Relaxed structures from a DFT study of MeCp adsorbed on Al/Sc-terminated Al3Sc(111)

They can include metastable forms and reference structures, such as a clean host or a free molecule. Learned potentials proposed many of the starting structures, and made any amorphous part.

A slab (Al48C6H7Sc16), relaxed in rev-vdW-DF2 with the first 32 atoms held:
77
Lattice="11.5808 0 0 -5.7904 10.0292 0 0 0 25" pbc="T T F"
Sc 0 0 6
Al 2.895 0 6
Sc 5.79 0 6
Al 8.686 0 6
Al -1.448 2.507 6
Al 1.448 2.507 6
Al 4.343 2.507 6
Al 7.238 2.507 6
Sc -2.895 5.015 6
Al 0 5.015 6
Sc 2.895 5.015 6
Al 5.79 5.015 6
Al -4.343 7.522 6
Al -1.448 7.522 6
Al 1.448 7.522 6
Al 4.343 7.522 6
Al 1.448 0.836 8.364
Al 4.343 0.836 8.364
Al 7.238 0.836 8.364
Al 10.133 0.836 8.364
Sc 0 3.343 8.364
Al 2.895 3.343 8.364
Sc 5.79 3.343 8.364
Al 8.686 3.343 8.364
Al -1.448 5.85 8.364
Al 1.448 5.85 8.364
Al 4.343 5.85 8.364
Al 7.238 5.85 8.364
Sc -2.895 8.358 8.364
Al 0 8.358 8.364
Sc 2.895 8.358 8.364
Al 5.79 8.358 8.364
Sc 2.901 1.677 10.715
Sc 8.683 1.673 10.726
Al -1.427 4.178 10.743
Sc -0.006 6.686 10.73
Sc 5.79 6.68 10.718
Al 1.457 9.174 10.739
Al 0.003 1.662 10.822
Al 5.789 1.71 10.768
Al 1.414 4.166 10.757
Al 4.37 4.163 10.765
Al 7.205 4.162 10.768
Al -2.897 6.728 10.759
Al 2.888 6.719 10.755
Al -4.362 9.204 10.811
Al -1.482 9.175 10.753
Al 4.353 9.196 10.819
Sc -2.899 5.024 13.043
Sc 2.895 5.014 13.045
Sc -0.01 10.026 13.04
Al -1.436 2.613 13.104
Al 1.455 2.588 13.142
Al -4.28 7.511 13.145
Al 4.271 7.471 13.126
Al -2.855 9.978 13.127
Al 2.804 9.959 13.095
Al 4.353 2.523 13.281
Al 7.229 2.512 13.289
Al -0.004 4.997 13.265
Al 5.782 4.996 13.28
Al -1.456 7.527 13.255
Al 1.454 7.53 13.26
Sc 11.556 0.013 13.516
C 10.709 1.085 15.641
C 4.437 9.777 15.646
H 10.093 1.982 15.692
H 3.393 9.471 15.695
C 0.546 1.036 15.782
C 5.56 8.909 15.78
H 1.201 1.896 15.925
H 5.517 7.83 15.919
C -4.846 9.706 15.907
H -3.276 8.216 16.016
H -2.697 9.897 16.086
C -3.513 9.224 16.387
H -3.517 9.181 17.49

A slab (Al48C6H7Sc16), relaxed in rev-vdW-DF2 with the first 32 atoms held:
77
Lattice="11.5808 0 0 -5.7904 10.0292 0 0 0 25" pbc="T T F"
Sc 0 0 6
Al 2.895 0 6
Sc 5.79 0 6
Al 8.686 0 6
Al -1.448 2.507 6
Al 1.448 2.507 6
Al 4.343 2.507 6
Al 7.238 2.507 6
Sc -2.895 5.015 6
Al 0 5.015 6
Sc 2.895 5.015 6
Al 5.79 5.015 6
Al -4.343 7.522 6
Al -1.448 7.522 6
Al 1.448 7.522 6
Al 4.343 7.522 6
Al 1.448 0.836 8.364
Al 4.343 0.836 8.364
Al 7.238 0.836 8.364
Al 10.133 0.836 8.364
Sc 0 3.343 8.364
Al 2.895 3.343 8.364
Sc 5.79 3.343 8.364
Al 8.686 3.343 8.364
Al -1.448 5.85 8.364
Al 1.448 5.85 8.364
Al 4.343 5.85 8.364
Al 7.238 5.85 8.364
Sc -2.895 8.358 8.364
Al 0 8.358 8.364
Sc 2.895 8.358 8.364
Al 5.79 8.358 8.364
Sc 2.893 1.673 10.727
Sc 8.692 1.677 10.715
Al 4.363 4.179 10.742
Sc -0.001 6.679 10.717
Sc 5.786 6.687 10.73
Al -4.333 9.175 10.74
Al -0.001 1.71 10.768
Al 5.794 1.662 10.821
Al -1.42 4.163 10.764
Al 1.415 4.162 10.768
Al 7.205 4.167 10.757
Al -2.902 6.72 10.755
Al 2.893 6.728 10.758
Al -1.437 9.196 10.82
Al 1.429 9.205 10.812
Al 4.307 9.175 10.755
Sc -2.895 5.015 13.045
Sc 2.892 5.025 13.042
Sc 5.78 10.026 13.04
Al 4.356 2.616 13.102
Al 7.247 2.589 13.138
Al -1.517 7.472 13.13
Al 1.51 7.512 13.142
Al -2.985 9.959 13.097
Al 2.935 9.979 13.132
Al -1.437 2.523 13.281
Al 1.44 2.512 13.29
Al -0.008 4.996 13.28
Al 5.786 4.999 13.265
Al -4.335 7.532 13.261
Al 4.334 7.527 13.255
Sc 5.764 0.016 13.515
C 4.995 1.152 15.638
C -1.379 9.884 15.641
H 4.452 2.094 15.692
H -2.443 9.661 15.694
C 6.405 0.994 15.78
C -0.326 8.933 15.779
H 7.124 1.8 15.923
H -0.452 7.861 15.921
C 0.906 9.637 15.908
H 2.355 8.029 16.028
H 3.064 9.659 16.085
C 2.197 9.055 16.393
H 2.19 9.02 17.496

A slab (Al48C6H7Sc16), relaxed in rev-vdW-DF2 with the first 32 atoms held:
77
Lattice="11.5808 0 0 -5.7904 10.0292 0 0 0 25" pbc="T T F"
Sc 0 0 6
Al 2.895 0 6
Sc 5.79 0 6
Al 8.686 0 6
Al -1.448 2.507 6
Al 1.448 2.507 6
Al 4.343 2.507 6
Al 7.238 2.507 6
Sc -2.895 5.015 6
Al 0 5.015 6
Sc 2.895 5.015 6
Al 5.79 5.015 6
Al -4.343 7.522 6
Al -1.448 7.522 6
Al 1.448 7.522 6
Al 4.343 7.522 6
Al 1.448 0.836 8.364
Al 4.343 0.836 8.364
Al 7.238 0.836 8.364
Al 10.133 0.836 8.364
Sc 0 3.343 8.364
Al 2.895 3.343 8.364
Sc 5.79 3.343 8.364
Al 8.686 3.343 8.364
Al -1.448 5.85 8.364
Al 1.448 5.85 8.364
Al 4.343 5.85 8.364
Al 7.238 5.85 8.364
Sc -2.895 8.358 8.364
Al 0 8.358 8.364
Sc 2.895 8.358 8.364
Al 5.79 8.358 8.364
Sc 2.89 1.673 10.73
Sc 8.684 1.663 10.716
Al 4.351 4.16 10.74
Sc 0.006 6.691 10.716
Sc 5.788 6.687 10.728
Al -4.323 9.194 10.741
Al -0.002 1.712 10.756
Al 5.783 1.704 10.755
Al -1.467 4.189 10.811
Al 1.41 4.16 10.756
Al 7.247 4.18 10.82
Al -2.893 6.676 10.82
Al 2.894 6.723 10.768
Al -1.481 9.181 10.757
Al 1.475 9.177 10.764
Al 4.309 9.175 10.768
Sc -0.004 0.01 13.041
Sc 2.883 5.011 13.041
Sc -0.001 10.028 13.045
Al -1.386 2.497 13.138
Al 7.168 2.455 13.131
Al 5.699 4.944 13.098
Al 0.037 4.965 13.136
Al -4.328 7.632 13.101
Al -1.44 7.603 13.136
Al 1.437 2.512 13.255
Al 4.351 2.516 13.263
Al 1.458 7.537 13.281
Al 4.334 7.525 13.29
Al -2.9 10.014 13.264
Al 2.886 10.011 13.281
Sc 8.655 5.027 13.512
C 7.282 4.96 15.632
C 7.964 6.208 15.636
H 6.203 4.821 15.688
H -4.085 7.19 15.692
C 8.259 3.931 15.773
C -2.224 5.942 15.78
H 8.052 2.871 15.915
C -2.041 4.537 15.906
H -1.445 6.691 15.926
H -0.746 2.807 16.065
H 0.115 4.363 16.052
C -0.801 3.856 16.394
H -0.793 3.861 17.497

A slab (Al48C6H7Sc16), relaxed in rev-vdW-DF2 with the first 32 atoms held:
77
Lattice="11.5808 0 0 -5.7904 10.0292 0 0 0 25" pbc="T T F"
Sc 0 0 6
Al 2.895 0 6
Sc 5.79 0 6
Al 8.686 0 6
Al -1.448 2.507 6
Al 1.448 2.507 6
Al 4.343 2.507 6
Al 7.238 2.507 6
Sc -2.895 5.015 6
Al 0 5.015 6
Sc 2.895 5.015 6
Al 5.79 5.015 6
Al -4.343 7.522 6
Al -1.448 7.522 6
Al 1.448 7.522 6
Al 4.343 7.522 6
Al 1.448 0.836 8.364
Al 4.343 0.836 8.364
Al 7.238 0.836 8.364
Al 10.133 0.836 8.364
Sc 0 3.343 8.364
Al 2.895 3.343 8.364
Sc 5.79 3.343 8.364
Al 8.686 3.343 8.364
Al -1.448 5.85 8.364
Al 1.448 5.85 8.364
Al 4.343 5.85 8.364
Al 7.238 5.85 8.364
Sc -2.895 8.358 8.364
Al 0 8.358 8.364
Sc 2.895 8.358 8.364
Al 5.79 8.358 8.364
Sc 2.893 1.673 10.727
Sc 8.691 1.676 10.717
Al 4.364 4.18 10.739
Sc -0.002 6.678 10.715
Sc 5.787 6.69 10.73
Al -4.332 9.176 10.742
Al -0.002 1.709 10.768
Al 5.793 1.661 10.82
Al -1.42 4.163 10.765
Al 1.414 4.161 10.768
Al 7.206 4.168 10.755
Al -2.901 6.721 10.757
Al 2.893 6.726 10.755
Al -1.437 9.196 10.821
Al 1.428 9.204 10.812
Al 4.306 9.174 10.758
Sc -2.895 5.015 13.045
Sc 2.893 5.026 13.04
Sc 5.78 10.027 13.042
Al 4.358 2.621 13.096
Al 7.247 2.594 13.128
Al -1.513 7.474 13.14
Al 1.511 7.513 13.132
Al -2.982 9.964 13.103
Al 2.935 9.98 13.142
Al -1.435 2.524 13.28
Al 1.44 2.512 13.29
Al -0.008 4.998 13.281
Al 5.786 5.003 13.261
Al -4.331 7.534 13.265
Al 4.334 7.527 13.255
Sc 5.765 0.016 13.516
C 4.402 0.128 15.64
C 5.242 1.275 15.641
H 3.314 0.137 15.695
H 4.912 2.311 15.693
C 6.589 0.827 15.778
C -0.556 9.008 15.782
H 7.461 1.466 15.918
H -0.903 7.986 15.927
C 0.794 9.438 15.908
H 2.908 8.98 16.035
H 1.848 7.553 16.075
C 1.938 8.603 16.391
H 1.958 8.617 17.494

A slab (Al48C6H7Sc16), relaxed in rev-vdW-DF2 with the first 32 atoms held:
77
Lattice="11.5808 0 0 -5.7904 10.0292 0 0 0 25" pbc="T T F"
Sc 0 0 6
Al 2.895 0 6
Sc 5.79 0 6
Al 8.686 0 6
Al -1.448 2.507 6
Al 1.448 2.507 6
Al 4.343 2.507 6
Al 7.238 2.507 6
Sc -2.895 5.015 6
Al 0 5.015 6
Sc 2.895 5.015 6
Al 5.79 5.015 6
Al -4.343 7.522 6
Al -1.448 7.522 6
Al 1.448 7.522 6
Al 4.343 7.522 6
Al 1.448 0.836 8.364
Al 4.343 0.836 8.364
Al 7.238 0.836 8.364
Al 10.133 0.836 8.364
Sc 0 3.343 8.364
Al 2.895 3.343 8.364
Sc 5.79 3.343 8.364
Al 8.686 3.343 8.364
Al -1.448 5.85 8.364
Al 1.448 5.85 8.364
Al 4.343 5.85 8.364
Al 7.238 5.85 8.364
Sc -2.895 8.358 8.364
Al 0 8.358 8.364
Sc 2.895 8.358 8.364
Al 5.79 8.358 8.364
Sc 2.893 1.674 10.726
Sc 8.692 1.678 10.715
Al 4.363 4.178 10.743
Sc 0 6.68 10.718
Sc 5.785 6.687 10.73
Al -4.333 9.175 10.739
Al -0.001 1.71 10.768
Al 5.794 1.662 10.822
Al -1.42 4.164 10.765
Al 1.415 4.162 10.768
Al 7.205 4.166 10.757
Al -2.902 6.719 10.754
Al 2.894 6.728 10.759
Al -1.437 9.197 10.82
Al 1.429 9.205 10.812
Al 4.309 9.176 10.753
Sc -2.895 5.015 13.045
Sc 2.892 5.024 13.043
Sc 5.781 10.026 13.04
Al 4.355 2.614 13.104
Al 7.246 2.588 13.142
Al -1.519 7.472 13.126
Al 1.511 7.511 13.146
Al -2.986 9.96 13.095
Al 2.936 9.978 13.127
Al -1.437 2.523 13.281
Al 1.439 2.512 13.289
Al -0.008 4.996 13.28
Al 5.787 4.997 13.266
Al -4.336 7.531 13.26
Al 4.334 7.527 13.255
Sc 5.767 0.014 13.517
C 4.914 1.08 15.642
C -1.347 9.768 15.648
H 4.29 1.972 15.692
H -2.388 9.453 15.696
C 6.332 1.043 15.782
C -0.217 8.91 15.781
H 6.979 1.908 15.924
H -0.251 7.83 15.921
C 0.951 9.716 15.907
H 2.536 8.241 16.014
H 3.099 9.928 16.085
C 2.289 9.246 16.387
H 2.285 9.203 17.489
